Relaxed surfaces of Tl2Ca2O5 (C2/m)

Miller indices refer to the conventional cell with roughly a = 11.2 Å, b = 3.4 Å, c = 13.5 Å, beta = 90.2°. A slab's termination, or an adsorbate's site, needn't be the most stable one. Unless it was free, the lattice is the bulk crystal's, which may come from another functional.

A (110) slab (16 Ca, 40 O and 16 Tl atoms), relaxed in r2SCAN:
72
Lattice="5.869 0 0 0.0226 13.4498 0 0 0 27.7359" pbc="T T F"
O 1.985 0.091 7.818
Ca 0.563 3.544 7.843
O 1.65 5.641 7.926
Ca 2.535 7.821 8.06
O 3.579 9.861 8.087
Tl 2.695 11.643 8.168
O 5.038 1.733 8.644
Tl 0.029 13.336 9.016
O 4.894 4.488 9.063
Tl 5.794 6.409 9.192
O 0.773 8.359 9.268
O 0.701 11.378 9.408
Tl 3.007 1.341 9.606
O 1.78 3.019 9.598
Ca 2.855 5.026 9.894
O 3.727 7.324 9.905
Ca 4.919 9.652 10.042
O 3.781 12.755 10.045
Ca 5.65 3.329 10.959
O 1.026 0.349 11.119
O 1.018 5.813 11.174
Ca 1.938 8.086 11.299
Tl 1.862 11.765 11.44
O 3.059 10.077 11.481
O 3.99 1.779 11.783
O 3.992 4.7 12.112
Tl 4.862 13.331 12.217
Tl 4.904 6.606 12.302
O 5.742 8.553 12.369
O 5.755 11.468 12.685
Tl 2.011 1.497 13.005
O 0.844 3.209 12.969
Ca 1.957 5.192 13.208
O 2.905 7.47 13.357
O 2.86 12.931 13.37
Ca 4.095 9.84 13.51
Ca 4.756 3.614 14.226
O 0.122 0.524 14.366
O 0.077 5.984 14.378
Ca 1.025 8.262 14.528
Tl 0.971 11.957 14.731
O 2.138 10.245 14.766
O 3.095 1.987 15.051
O 3.109 4.901 15.367
Tl 3.947 6.848 15.434
Tl 3.989 0.123 15.519
O 4.859 8.755 15.624
O 4.861 11.675 15.953
Tl 1.12 1.69 16.295
O 5.792 3.378 16.255
Ca 1.044 5.369 16.437
O 1.963 7.642 16.562
O 1.955 13.106 16.617
Ca 3.2 10.125 16.777
O 5.07 0.7 17.691
Ca 3.931 3.803 17.693
O 5.124 6.131 17.831
Ca 0.126 8.428 17.841
O 1.202 10.436 18.138
Tl 5.843 12.114 18.13
O 2.28 2.077 18.328
O 2.208 5.096 18.468
Tl 3.057 7.046 18.544
Tl 2.952 0.119 18.72
O 3.956 8.967 18.673
O 3.813 11.722 19.091
Tl 0.287 1.811 19.568
O 5.272 3.594 19.649
Ca 0.447 5.634 19.676
O 1.331 7.814 19.81
Ca 2.419 9.911 19.893
O 0.996 13.363 19.918

A (203) slab (24 Ca, 60 O and 24 Tl atoms), relaxed in r2SCAN:
108
Lattice="6.7487 0 0 -1.6872 21.5521 0 0 0 25.5441" pbc="T T F"
Tl 0 4.65 7.569
O 1.562 6.123 7.786
O 5.187 6.122 7.785
O 5.06 16.044 7.997
O 1.687 16.106 8.031
Ca 3.375 7.352 8.108
Ca 0 7.685 8.222
O -0.052 19.157 8.483
O 3.424 19.158 8.483
O 1.701 9.191 8.768
O 5.046 9.192 8.764
O -0.001 0.82 9.04
Tl 1.688 14.297 8.986
Tl 5.058 14.276 9.008
Ca 3.374 10.747 9.132
O 3.373 0.589 9.203
Ca -0.001 10.801 9.162
Tl -0.029 17.157 9.172
Tl 3.402 17.159 9.172
Tl 5.061 20.358 9.283
O 1.693 12.29 9.404
O 5.054 12.28 9.446
O 0.001 3.72 9.459
Tl 1.686 20.125 9.506
O 3.375 3.693 9.744
Ca 1.744 1.9 9.948
Ca 5.002 1.901 9.948
Ca 1.77 5.16 10.205
Ca 4.98 5.161 10.206
O 0.017 15.142 10.283
O 3.355 15.145 10.285
O -0.002 7.008 10.414
O 3.376 6.965 10.359
O 1.687 18.023 10.658
O 5.061 17.669 10.787
Tl 1.695 8.47 10.94
Tl 5.054 8.478 10.943
O 3.458 20.573 11.35
O -0.001 10.346 11.382
O 3.375 10.332 11.38
O -0.083 20.574 11.35
O 0 2.021 11.847
O 3.374 1.927 11.944
Ca 1.69 11.975 11.863
Ca 5.059 11.996 11.88
Ca 5.061 15.499 12.116
Ca 1.687 15.391 12.158
Tl -0.027 18.586 12.288
Tl 3.4 18.585 12.289
O 1.713 4.927 12.441
O 5.037 4.927 12.441
O 0.02 13.458 12.508
O 3.355 13.46 12.51
Tl 0 0 12.772
Tl 3.374 0 12.772
O 1.707 8.093 13.034
O 5.042 8.094 13.036
O 0.025 16.625 13.103
O 3.349 16.625 13.103
Tl 1.662 2.967 13.255
Tl 5.088 2.966 13.256
Ca 0 6.053 13.428
Ca 3.375 6.161 13.387
O 1.687 19.625 13.6
Ca 0.002 9.556 13.664
Ca 3.372 9.578 13.681
O 5.061 19.531 13.697
O 1.604 0.979 14.194
O 5.145 0.978 14.194
O 1.687 11.22 14.164
O 5.062 11.206 14.162
Tl 0.008 13.074 14.602
Tl 3.367 13.082 14.604
O 0 3.883 14.757
O 3.375 3.529 14.886
O 5.063 14.544 15.13
O 1.686 14.587 15.185
O 1.706 6.407 15.259
O 5.044 6.41 15.261
Ca 0.081 16.391 15.339
Ca 3.291 16.392 15.339
Ca 0.059 19.651 15.596
Ca 3.317 19.652 15.596
O 1.686 17.859 15.8
Tl 3.375 1.427 16.038
O 0.008 9.272 16.098
O 3.368 9.262 16.14
O 5.061 17.832 16.085
Tl 0 1.194 16.261
O 1.688 20.963 16.341
Tl 1.659 4.393 16.372
Tl 5.091 4.395 16.372
Ca 1.688 10.805 16.412
Ca 5.062 10.751 16.382
Tl 0.003 7.276 16.536
O 5.063 20.732 16.504
Tl 3.373 7.255 16.558
O 0.015 12.36 16.78
O 3.361 12.361 16.776
O 1.637 2.394 17.062
O 5.113 2.395 17.061
Ca 5.062 13.867 17.322
Ca 1.686 14.2 17.437
O 3.375 5.446 17.513
O 0.001 5.508 17.547
O -0.126 15.43 17.759
O 3.499 15.429 17.759
Tl 5.061 16.902 17.975

A (101) slab (12 Ca, 30 O and 12 Tl atoms), relaxed in r2SCAN:
54
Lattice="3.3744 0 0 0 17.5146 0 0 0 27.5563" pbc="T T F"
O 0 6.199 7.64
Ca 1.687 7.594 8.015
O 0 13.13 7.993
Ca 0 2.111 8.324
O 0 9.141 8.595
Tl 0 11.17 8.687
O 1.687 3.331 8.781
O 1.687 16.12 8.999
Tl 1.687 13.977 9.261
Tl 0 5.123 9.374
O 1.687 11.876 10.083
O 1.687 6.86 10.223
O 0 1.263 10.28
Tl 0 16.683 10.383
Ca 0 8.31 10.909
O 0 14.536 11
Ca 1.687 2.469 11.336
O 0 4.274 11.295
O 1.687 9.703 11.85
Ca 0 11.476 12.09
O 1.687 16.815 12.216
Ca 1.687 5.699 12.305
Tl 1.687 14.687 12.748
O 0 7.173 13.025
O 1.687 12.668 13.141
O 0 2.067 13.231
Tl 0 0 13.778
Tl 1.687 8.757 13.778
O 0 15.448 14.326
O 1.687 4.846 14.416
O 0 10.342 14.531
Tl 1.687 2.827 14.809
O 1.687 0.7 15.34
Ca 1.687 11.816 15.251
Ca 0 6.039 15.466
O 1.687 7.811 15.706
Ca 1.687 15.045 16.22
O 0 13.24 16.262
O 0 2.979 16.556
Ca 0 9.205 16.647
Tl 0 0.831 17.173
O 1.687 10.654 17.333
O 0 16.252 17.276
O 1.687 5.638 17.473
Tl 0 12.392 18.183
Tl 1.687 3.538 18.296
O 1.687 1.394 18.558
O 1.687 14.184 18.775
Tl 0 6.345 18.87
O 0 8.373 18.961
Ca 0 15.403 19.232
Ca 1.687 9.92 19.541
O 0 4.385 19.563
O 0 11.316 19.916

A (102) slab (16 Ca, 40 O and 16 Tl atoms), relaxed in r2SCAN with the first 30 atoms held:
72
Lattice="3.3744 0 0 0 26.1805 0 0 0 26.1534" pbc="T T F"
O 1.687 8.06 10.885
Ca 0 6.343 11.252
Ca 0 9.708 11.322
O 1.687 11.344 11.482
Tl 0 0 11.633
Tl 1.687 2.966 11.587
Tl 0 13.09 11.633
Tl 1.687 23.214 11.679
O 1.687 14.836 11.783
Ca 0 16.473 11.943
Ca 0 19.837 12.014
O 1.687 18.121 12.381
O 1.687 21.352 12.542
O 0 24.429 12.845
O 1.687 1.182 12.868
O 0 3.641 13.286
O 1.687 6.574 13.308
O 0 9.651 13.611
O 0 12.883 13.772
Ca 1.687 11.166 14.14
Ca 1.687 14.53 14.21
O 0 16.167 14.37
Tl 1.687 4.823 14.521
Tl 0 7.789 14.475
Tl 1.687 17.913 14.521
Tl 0 1.856 14.566
O 0 19.659 14.671
Ca 1.687 21.296 14.831
Ca 1.687 24.66 14.902
O 0 22.944 15.269
O 0 20.128 7.737
O 1.687 23.242 7.693
O 0 0.204 7.998
O 0 3.394 8.037
Ca 1.687 4.785 8.339
Ca 1.687 1.613 8.403
O 0 6.82 8.37
Tl 0 24.407 8.5
Tl 1.687 8.208 8.729
Tl 1.687 21.386 8.749
O 0 10.037 8.868
Tl 0 18.473 8.937
Ca 1.687 11.547 9.102
O 0 13.28 9.373
Ca 1.687 14.969 9.408
O 0 16.45 9.553
O 1.687 19.407 10.11
O 0 22.331 10.053
O 0 1.822 10.493
O 1.687 24.991 10.451
O 1.687 4.885 10.639
O 0 26.118 15.515
O 1.687 3.001 15.66
O 0 6.012 15.703
O 0 11.596 16.044
O 1.687 8.672 16.101
O 1.687 14.553 16.601
Ca 0 16.034 16.745
O 1.687 17.723 16.78
Ca 0 19.456 17.051
Tl 1.687 12.53 17.216
O 1.687 20.966 17.286
Tl 0 9.617 17.404
Tl 0 22.796 17.424
Tl 1.687 6.596 17.653
Ca 0 0.038 17.814
Ca 0 3.21 17.75
O 1.687 24.184 17.783
O 1.687 1.429 18.116
O 1.687 4.619 18.156
O 1.687 10.875 18.416
O 0 7.761 18.461
